Relaxed surfaces of MoGa2 (Cmcm)

Miller indices refer to the conventional cell with roughly a = 3.6 Å, b = 13.8 Å, c = 3.7 Å. A slab's termination, or an adsorbate's site, needn't be the most stable one. Unless it was free, the lattice is the bulk crystal's, which may come from another functional.

A (010) slab with O added as an adsorbate (16 Ga, 8 Mo and 1 O atoms), relaxed in RPBE with the first 16 atoms held:
25
Lattice="3.6849 3.702 0 -3.6849 3.702 0 0 0 26.6167" pbc="T T F"
Ga 0 0.926 6.016
Ga 0 4.628 6.016
Mo -1.842 2.777 6.548
Mo 1.842 2.777 6.548
Ga 0 2.777 8.565
Ga -1.842 4.628 8.582
Ga 1.842 4.628 8.582
Ga 0 6.479 8.565
Mo 0 0.926 10.689
Mo 0 4.628 10.689
Ga -1.842 2.777 11.132
Ga 1.842 2.777 11.132
Ga -1.842 4.628 12.985
Ga 1.842 4.628 12.985
Mo 0 2.777 13.428
Mo 0 6.479 13.428
Ga -1.819 2.777 15.429
Ga 1.828 2.776 15.481
Ga -0.007 0.911 15.618
Ga -0.007 4.641 15.618
Mo -1.857 4.288 17.637
Mo 1.828 4.968 17.637
Ga 0.361 2.776 18.038
Ga -0.58 6.479 18.303
O -2.357 2.776 18.916

A (010) slab with O added as an adsorbate (16 Ga, 8 Mo and 1 O atoms), relaxed in RPBE with the first 16 atoms held:
25
Lattice="3.6849 3.702 0 -3.6849 3.702 0 0 0 26.6167" pbc="T T F"
Ga 0 0.926 6.016
Ga 0 4.628 6.016
Mo -1.842 2.777 6.548
Mo 1.842 2.777 6.548
Ga 0 2.777 8.565
Ga -1.842 4.628 8.582
Ga 1.842 4.628 8.582
Ga 0 6.479 8.565
Mo 0 0.926 10.689
Mo 0 4.628 10.689
Ga -1.842 2.777 11.132
Ga 1.842 2.777 11.132
Ga -1.842 4.628 12.985
Ga 1.842 4.628 12.985
Mo 0 2.777 13.428
Mo 0 6.479 13.428
Ga 0.006 0.926 15.525
Ga -1.842 2.763 15.483
Ga 1.842 2.79 15.483
Ga -0.006 4.628 15.525
Mo 1.842 4.628 17.531
Ga 0 2.777 18.106
Ga 0 6.479 18.106
Mo -1.842 4.628 18.156
O -1.842 4.628 19.862

A (010) slab (16 Ga and 8 Mo atoms), relaxed in RPBE with the first 16 atoms held:
24
Lattice="3.6849 3.702 0 -3.6849 3.702 0 0 0 26.6167" pbc="T T F"
Ga 0 0.926 6.016
Ga 0 4.628 6.016
Mo -1.842 2.777 6.548
Mo 1.842 2.777 6.548
Ga 0 2.777 8.565
Ga -1.842 4.628 8.582
Ga 1.842 4.628 8.582
Ga 0 6.479 8.565
Mo 0 0.926 10.689
Mo 0 4.628 10.689
Ga -1.842 2.777 11.132
Ga 1.842 2.777 11.132
Ga -1.842 4.628 12.985
Ga 1.842 4.628 12.985
Mo 0 2.777 13.428
Mo 0 6.479 13.428
Ga -1.841 2.777 15.533
Ga 1.842 2.776 15.535
Ga 0.001 0.924 15.554
Ga 0.001 4.629 15.554
Mo -1.84 4.627 17.569
Mo 1.845 4.628 17.569
Ga 0.003 2.776 18.095
Ga 0 6.479 18.099
